Relaxed structures: amorphous Hf93Sr7 oxide

A learned potential made each cell by melting and quenching, and DFT then relaxed it at 0 K.

A cell of the glass, with its volume free (Hf32O66Sr2), relaxed in r2SCAN+rVV10:
100
Lattice="10.6824 0 0 0 10.6824 0 0 0 10.6824" pbc="T T T"
Hf 3.854 0.161 0.019
Hf 6.365 8.795 0.236
O 10.36 9.166 0.23
O 2.366 1.506 0.275
O 9.198 0.838 0.391
Hf 10.384 5.296 0.608
O 4.857 1.92 0.718
O 8.594 6.573 0.733
O 2.169 9.672 0.779
Hf 0.666 0.35 1.049
O 0.268 2.433 1.016
Hf 2.319 3.371 1.003
O 7.058 3.378 1.242
O 5.765 7.077 1.256
O 4.894 9.8 1.425
O 5.093 4.66 1.5
Hf 8.857 2.467 1.562
Hf 7.113 5.418 1.566
O 1.18 4.742 1.949
O 0.256 6.966 1.916
Hf 9.323 8.251 1.906
O 7.42 9.116 2.094
O 9.215 4.56 2.326
Hf 5.369 2.842 2.472
Sr 2.39 8.068 2.55
O 10.362 9.864 2.588
O 6.952 1.37 2.657
O 3.369 3.145 2.712
O 1.555 1.084 2.914
Hf 5.987 10.299 3.042
O 9.382 1.687 3.447
Hf 0.114 5.566 3.563
O 6.804 5.901 3.58
O 3.548 6.235 3.625
O 9.186 7.14 3.694
O 4.446 0.908 3.804
O 4.775 8.931 3.965
Hf 0.165 0.325 4.185
O 6.34 3.278 4.29
Hf 5.252 6.991 4.334
Hf 2.711 2.19 4.384
O 1.41 4.183 4.54
O 1.743 9.557 4.484
Hf 7.679 1.797 4.66
O 7.264 10.472 4.775
O 1.098 6.842 4.927
O 9.715 4.844 5.147
Hf 8.182 6.118 5.208
O 0.934 1.775 5.389
Hf 2.805 5.59 5.413
Hf 3.55 9.893 5.36
O 3.643 3.647 5.454
O 6.821 7.71 5.571
O 9.969 9.767 5.59
O 4.913 5.747 5.841
O 3.514 7.774 5.927
O 9.065 2.428 5.984
O 3.316 1.102 6.122
Hf 8.102 9.166 6.105
Hf 5.494 3.865 6.21
Hf 0.244 3.516 6.256
Hf 0.654 8.36 6.337
O 6.578 1.929 6.523
O 9.225 7.402 6.502
O 7.402 4.759 6.659
O 2.004 9.783 6.888
O 1.581 4.992 7.03
O 4.885 9.737 7.028
Hf 8.086 2.967 7.705
O 7.669 10.13 7.748
Hf 2.306 0.782 7.938
O 1.23 2.462 7.899
Hf 3.865 8.11 7.948
Hf 5.86 0.575 8.041
O 9.8 4.003 7.995
O 1.821 7.501 7.981
O 5.176 3.65 8.085
O 10.464 8.993 8.248
O 9.232 1.456 8.438
O 3.894 6.105 8.426
O 4.049 1.278 8.818
Sr 8.438 6.495 8.827
Hf 1.995 5.565 8.891
O 6.869 2.082 9.167
O 3.002 9.599 9.157
Hf 9.274 10.25 9.305
O 0.646 0.449 9.523
Hf 10.589 2.53 9.502
O 5.311 7.815 9.458
O 0.215 6.551 9.726
Hf 1.249 8.478 9.824
O 5.754 10.393 9.834
Hf 5.536 3.331 10.023
O 8.055 8.752 9.957
O 1.07 4.18 10.09
O 6.434 5.192 10.059
O 3.528 4.311 10.229
O 9.171 3.766 10.484
Hf 4.57 6.165 10.509
O 2.668 7.034 10.574

A cell of the glass, with its volume free (Hf31O65Sr3), relaxed in r2SCAN+rVV10:
99
Lattice="10.8613 0 0 0 10.8613 0 0 0 10.8613" pbc="T T T"
O 8.276 1.112 0.107
O 8.026 5.942 0.058
O 10.731 6.07 0.134
Hf 9.424 7.777 0.18
Hf 6.952 10.552 0.36
Hf 3.166 8.502 0.585
Hf 9.535 2.54 0.761
O 10.144 9.578 1.013
O 4.784 9.825 1.014
Hf 3.958 5.2 1.067
O 2.297 10.26 1.057
O 7.7 3.404 1.277
Hf 3.723 0.94 1.411
O 5.894 1.114 1.489
O 7.271 8.986 1.626
O 4.481 7.252 1.723
Hf 0.595 0.145 1.802
O 4.164 3.071 1.77
O 1.889 1.775 1.978
Hf 8.059 5.286 2.001
O 1.708 7.657 2.015
O 9.912 4.327 2.054
O 2.174 4.802 2.094
O 9.312 6.944 2.112
O 5.788 5.03 2.181
Hf 0.464 5.883 2.187
O 10.025 1.429 2.43
Hf 6.216 2.822 2.531
Hf 5.508 8.722 2.664
Hf 2.755 3.066 3.427
O 3.687 1.016 3.456
Sr 8.969 8.894 3.497
O 0.427 9.839 3.482
O 7.708 1.901 3.742
O 3.639 9.152 3.745
O 7.498 4.644 3.948
Hf 1.722 8.42 3.944
O 0.262 6.819 4.044
O 6.363 7.321 3.967
O 0.837 3.092 4.069
O 5.152 3.237 4.216
O 6.351 9.867 4.175
Hf 9.898 2.006 4.321
Hf 5.484 5.422 4.308
O 3.448 5.053 4.386
O 9.158 0.159 5.058
Hf 3.474 0.077 5.231
Hf 7.122 0.617 5.233
O 2.971 2.373 5.527
O 0.397 1.259 5.691
O 1.725 9.888 5.659
O 5.192 0.901 5.779
O 8.843 6.087 5.815
O 4.737 6.746 5.83
Hf 5.949 8.417 5.805
O 9.756 3.317 5.906
O 1.805 7.556 5.891
Hf 8.006 4.298 5.991
O 1.162 5.005 6.026
Hf 10.672 6.569 6.133
O 5.985 4.663 6.165
Hf 2.978 5.873 6.245
Hf 4.946 2.867 6.314
Hf 1.131 3.012 6.31
O 7.124 2.347 6.385
O 4.27 9.235 6.356
O 9.833 8.505 6.497
Hf 10.681 10.401 6.454
O 7.217 9.937 6.586
O 3.163 0.223 7.368
O 3.677 4.332 7.41
O 6.7 7.692 7.519
Hf 2.57 8.99 7.509
Hf 8.261 8.857 7.992
O 1.615 2.565 8.117
O 7.833 4.539 8.064
O 10.804 5.819 8.12
O 2.71 6.956 8.074
O 9.398 10.799 8.054
O 0.901 9.974 8.153
O 4.949 2.207 8.263
Sr 5.65 5.772 8.47
Sr 7.697 1.974 8.713
Hf 4.327 0.301 8.922
O 8.939 7.269 9.024
Hf 3.155 3.262 9.19
Hf 9.189 5.242 9.309
O 3.45 9.302 9.429
O 6.225 10.709 9.376
Hf 1.372 6.333 9.556
O 9.582 3.372 9.849
Hf 10.504 10.275 9.779
O 1.88 4.491 10.017
O 0.425 8.306 10.031
O 8.5 9.437 10
O 4.593 4.457 10.226
O 3.462 1.472 10.287
O 3.027 6.674 10.69
O 0.097 1.031 10.811

A cell of the glass, with its volume free (Hf32O66Sr2), relaxed in r2SCAN+rVV10:
100
Lattice="10.8058 0 0 0 10.8058 0 0 0 10.8058" pbc="T T T"
O 7.897 10.667 0.062
O 9.988 1.888 0.194
O 3.047 2.857 0.243
O 0.309 6.985 0.601
O 5.224 4.198 0.79
Hf 8.081 1.619 0.886
O 2.651 5.882 0.966
O 2.634 8.836 0.951
O 0.784 4.167 1.34
Hf 9.26 7.463 1.351
O 1.647 0.969 1.492
O 5.712 1.481 1.48
O 7.664 6.046 1.455
Sr 4.98 9.617 1.454
O 5.08 6.971 1.934
O 9.992 9.222 1.894
Hf 1.119 9.827 1.909
Hf 0.166 2.309 1.982
Hf 4.205 5.192 2.153
O 9.062 2.932 2.334
Hf 1.009 5.969 2.471
O 7.719 8.545 2.525
O 10.394 0.519 2.923
O 7.635 0.775 2.897
O 1.249 7.92 2.94
O 9.854 6.452 3.047
Hf 6.723 6.922 3.123
O 3.755 3.242 3.228
Hf 5.325 1.99 3.376
O 6.693 3.546 3.428
Hf 8.834 10.032 3.497
O 2.79 5.652 3.74
O 1.861 10.345 3.817
O 4.681 0.18 3.873
O 0.865 2.417 3.937
O 5.333 5.476 3.958
Hf 8.299 2.406 4.081
O 0.535 4.759 4.107
O 5.747 8.025 4.52
Hf 2.298 3.691 4.686
O 3.261 8.459 4.663
O 7.781 6.221 4.8
Hf 1.232 8.456 4.849
O 10.348 9.54 4.898
Hf 0.579 0.675 4.974
Hf 9.772 5.626 5.02
O 9.266 0.987 5.077
Hf 4.13 6.765 5.068
O 6.469 2.105 5.293
O 8.659 3.929 5.34
O 7.874 9.513 5.301
Hf 6.598 4.552 5.36
Hf 3.627 10.395 5.433
O 2.441 1.515 5.581
O 0.627 6.808 5.72
O 3.981 3.765 6.06
O 5.657 6.267 6.433
Hf 6.596 8.36 6.377
O 1.798 9.733 6.359
O 1.506 3.907 6.679
O 3.122 6.273 6.744
O 4.719 9.131 6.785
Hf 8.838 10.73 6.791
O 4.481 0.876 6.922
O 0.026 0.631 7.064
O 9.901 5.579 7.081
O 6.4 4.001 7.312
Hf 6.188 1.998 7.376
Hf 2.808 2.363 7.421
Hf 1.26 5.823 7.484
O 8.131 1.622 7.567
O 6.984 10.068 7.605
O 7.851 7.566 7.776
Hf 4.619 5.174 7.898
O 9.571 9.607 8.333
Hf 0.876 9.797 8.257
O 2.484 0.496 8.368
Sr 9.768 3.111 8.578
O 4.286 3.193 8.634
O 0.605 7.624 8.595
Hf 9.377 6.671 8.721
Hf 4.459 10.199 8.655
O 2.865 8.841 8.973
O 5.771 1.071 9.138
O 1.482 2.703 9.098
O 0.356 5.099 9.222
O 2.806 5.748 9.157
O 5.686 5.832 9.391
Hf 7.638 9.362 9.429
O 8.554 5.103 9.56
O 5.687 9.101 9.826
Hf 2.02 1.091 10.326
Hf 2.089 7.578 10.32
O 8.588 7.8 10.298
O 0.856 10.189 10.269
Hf 1.839 4.36 10.389
O 3.879 0.408 10.546
O 7.138 2.956 10.506
Hf 4.979 2.282 10.592
Hf 6.923 5.029 10.674
